Relaxed surfaces of Hg2BeTe3 (Cc)

Miller indices refer to the conventional cell with roughly a = 7.6 Å, b = 13.1 Å, c = 7.6 Å, beta = 109.7°. A slab's termination, or an adsorbate's site, needn't be the most stable one. Unless it was free, the lattice is the bulk crystal's, which may come from another functional.

A (22-1) slab (8 Be, 16 Hg and 24 Te atoms), relaxed in r2SCAN+rVV10 with the first 18 atoms held:
48
Lattice="7.6384 0 0 1.3711 14.4799 0 0 0 26.6494" pbc="T T F"
Be 6.258 13.99 10.886
Te 8.469 12.936 11.148
Be 8.617 10.476 11.514
Te 3.3 9.744 11.628
Hg 3.493 6.982 12.106
Te 6.202 6.237 12.315
Hg 6.033 3.426 12.546
Te 1.11 2.705 12.837
Te 5.066 13.59 12.973
Hg 2.362 14.37 13.04
Te 7.561 9.731 13.611
Hg 4.979 10.855 13.609
Be 7.444 7.296 14.125
Te 2.017 6.242 14.387
Be 2.165 3.782 14.753
Te 4.486 3.05 14.867
Hg 4.679 0.288 15.346
Te 8.76 14.023 15.554
Te 4.169 8.559 7.065
Te 6.1 5.145 7.759
Te 0.761 2.024 8.094
Hg 1.805 9.142 8.065
Be 4.195 6.458 8.232
Be 6.37 3.002 8.81
Te 5.166 13.182 8.802
Hg 4.587 10.549 9.272
Hg 2.59 14.073 9.322
Te 2.514 5.769 9.738
Te 7.376 9.46 9.667
Hg 7.401 6.567 9.819
Hg 2.26 2.98 10.292
Te 4.938 1.964 10.391
Hg 8.5 11.26 15.913
Te 3.62 10.404 16.039
Te 6.197 6.776 16.159
Hg 3.501 7.569 16.517
Te 1.057 2.951 16.774
Hg 6.095 4.044 17.077
Be 5.094 11.685 17.389
Be 0.985 0.474 17.478
Te 4.649 14.03 17.636
Hg 7.628 8.331 17.955
Te 7.129 10.999 18.362
Hg 2.503 4.565 18.471
Te 2.312 7.27 19.02
Hg 5.37 1.031 19.054
Te 4.905 3.726 19.55
Te 1.495 14.455 19.586

A (101) slab (16 Be, 32 Hg and 48 Te atoms), relaxed in r2SCAN+rVV10 with the first 30 atoms held:
96
Lattice="12.2532 0 0 0 13.2737 0 0 0 30.1291" pbc="T T F"
Te 7.799 3.037 11.799
Te 1.673 3.599 11.799
Te 7.537 7.761 11.984
Te 1.41 12.15 11.984
Te 10.633 0.864 13.739
Te 4.506 5.773 13.739
Be 6.085 7.653 13.939
Hg 12.244 7.79 13.937
Hg 6.117 12.121 13.937
Be 12.212 12.258 13.939
Hg 12.187 3.199 13.989
Hg 6.06 3.438 13.989
Te 4.726 9.674 14.002
Te 10.853 10.236 14.002
Te 4.464 1.124 14.187
Te 10.59 5.513 14.187
Te 7.56 7.501 15.942
Te 1.433 12.41 15.942
Be 3.012 1.016 16.142
Hg 9.171 1.153 16.14
Hg 3.044 5.484 16.14
Be 9.139 5.621 16.142
Te 1.653 3.037 16.205
Te 7.78 3.599 16.205
Hg 9.114 9.836 16.192
Hg 2.987 10.075 16.192
Te 1.391 7.761 16.39
Te 7.517 12.15 16.39
Te 4.487 0.864 18.145
Te 10.613 5.773 18.145
Te 1.561 2.931 7.082
Te 7.687 3.706 7.082
Te 7.638 7.487 7.071
Te 1.511 12.424 7.071
Te 1.138 7.726 7.322
Te 7.264 12.185 7.322
Be 2.71 1.016 7.914
Hg 8.638 1.248 7.894
Hg 2.512 5.389 7.894
Be 8.837 5.62 7.914
Hg 8.723 9.915 7.893
Hg 2.596 9.996 7.893
Te 4.576 0.939 9.402
Te 10.702 5.698 9.402
Hg 0.086 3.339 9.459
Hg 6.212 3.298 9.459
Be 12.218 7.657 9.454
Hg 6.225 7.75 9.464
Hg 0.098 12.16 9.464
Be 6.092 12.253 9.454
Te 10.903 9.725 9.589
Te 4.776 10.186 9.589
Te 10.626 1.108 9.825
Te 4.499 5.529 9.825
Te 1.431 7.506 11.505
Te 7.558 12.404 11.505
Be 9.161 1.003 11.763
Hg 3.049 1.157 11.777
Hg 9.176 5.48 11.777
Be 3.034 5.634 11.763
Hg 3.013 9.82 11.79
Hg 9.14 10.091 11.79
Be 12.172 7.687 18.311
Hg 6.059 7.796 18.308
Hg 12.185 12.114 18.308
Be 6.045 12.223 18.311
Hg 6.058 3.212 18.408
Hg 12.184 3.425 18.408
Te 10.778 9.683 18.462
Te 4.651 10.228 18.462
Te 10.543 1.132 18.594
Te 4.416 5.505 18.594
Te 1.429 7.529 20.272
Te 7.556 12.382 20.272
Be 9.088 1.016 20.575
Te 7.788 3.094 20.626
Te 1.662 3.542 20.626
Be 2.961 5.621 20.575
Hg 3.186 1.127 20.662
Hg 9.313 5.509 20.662
Te 7.501 7.749 20.759
Hg 2.99 9.844 20.798
Hg 9.117 10.067 20.798
Te 1.374 12.162 20.759
Be 5.584 7.756 22.137
Be 11.711 12.155 22.137
Hg 11.692 3.214 22.282
Hg 5.565 3.423 22.282
Hg 11.786 7.819 22.296
Hg 5.66 12.092 22.296
Te 10.379 0.8 22.641
Te 4.252 5.836 22.641
Te 4.579 9.67 23.112
Te 10.706 10.24 23.112
Te 4.366 1.099 23.209
Te 10.493 5.538 23.209

A (33-1) slab (16 Be, 32 Hg and 48 Te atoms), relaxed in r2SCAN+rVV10 with the first 32 atoms held:
96
Lattice="7.6384 0 0 0.1849 21.4202 0 0 0 30.0169" pbc="T T F"
Hg 2.307 14.237 11.843
Te 2.113 17.04 11.788
Be 7.431 17.781 11.786
Te 7.283 20.268 11.797
Te 7.563 9.899 11.919
Te 5.016 13.469 11.937
Te 6.375 16.727 13.747
Te 3.88 20.639 13.7
Hg 6.033 3.549 13.93
Be 6.258 14.242 13.887
Hg 3.792 17.839 13.915
Hg 1.176 21.399 13.884
Hg 3.493 7.13 14.033
Te 3.3 9.933 13.978
Be 0.978 10.674 13.976
Te 0.831 13.161 13.987
Te 1.11 2.792 14.109
Te 6.202 6.362 14.127
Te 7.561 9.62 15.937
Te 5.066 13.532 15.89
Be 7.444 7.135 16.077
Hg 4.979 10.732 16.105
Hg 2.362 14.292 16.074
Hg 7.404 17.863 16.12
Hg 4.679 0.023 16.223
Te 4.486 2.826 16.168
Be 2.165 3.567 16.166
Te 2.017 6.054 16.177
Te 2.482 17.105 16.299
Te 7.573 20.675 16.317
Te 1.109 2.514 18.127
Te 6.253 6.425 18.08
Te 0.223 20.443 6.88
Te 7.177 9.924 7.144
Te 2.813 16.515 7.08
Te 5.157 2.873 7.331
Te 2.591 6.482 7.343
Te 4.828 13.081 7.294
Hg 0.499 17.849 7.797
Hg 5.359 0.159 7.852
Be 2.883 14.294 7.94
Hg 2.65 3.79 8.017
Hg 7.687 7.327 7.987
Be 5.156 10.813 8.007
Be 3.681 7.056 9.438
Te 3.759 9.543 9.445
Hg 1.101 10.543 9.395
Te 1.277 13.359 9.377
Be 6.056 3.494 9.499
Hg 6.211 14.204 9.453
Hg 3.613 17.744 9.481
Hg 0.993 21.223 9.471
Te 0.726 2.66 9.618
Te 5.904 5.983 9.645
Te 3.786 20.569 9.738
Te 6.356 16.999 9.753
Te 5.029 2.417 11.522
Te 2.527 6.308 11.487
Hg 2.44 3.5 11.743
Hg 7.483 7.081 11.74
Be 5.053 21.343 11.691
Hg 4.866 10.667 11.791
Hg 3.56 7.215 18.217
Hg 1.012 10.788 18.244
Be 0.971 0.012 18.269
Hg 6.166 3.617 18.279
Hg 6.105 14.405 18.346
Be 3.534 17.892 18.335
Te 5.881 17.198 18.404
Te 3.39 20.381 18.389
Te 3.723 10.016 18.508
Te 1.166 13.593 18.542
Te 2.44 16.826 20.275
Te 7.579 20.703 20.266
Te 7.124 10.078 20.514
Te 4.63 13.264 20.508
Te 4.804 2.817 20.626
Hg 2.083 3.65 20.574
Te 2.258 6.471 20.622
Hg 7.174 7.287 20.646
Be 4.789 10.768 20.596
Be 2.393 14.337 20.553
Hg 7.466 17.89 20.714
Hg 4.845 21.369 20.658
Be 3.894 7.412 22.027
Be 6.197 3.993 22.117
Hg 1.542 11.076 22.115
Hg 6.466 14.564 22.112
Hg 3.902 18.172 22.192
Hg 1.199 0.582 22.258
Te 3.893 9.738 22.621
Te 1.42 13.771 22.699
Te 5.8 6.238 22.842
Te 0.63 3.182 22.961
Te 6.306 17.141 23.131
Te 3.692 20.758 23.143
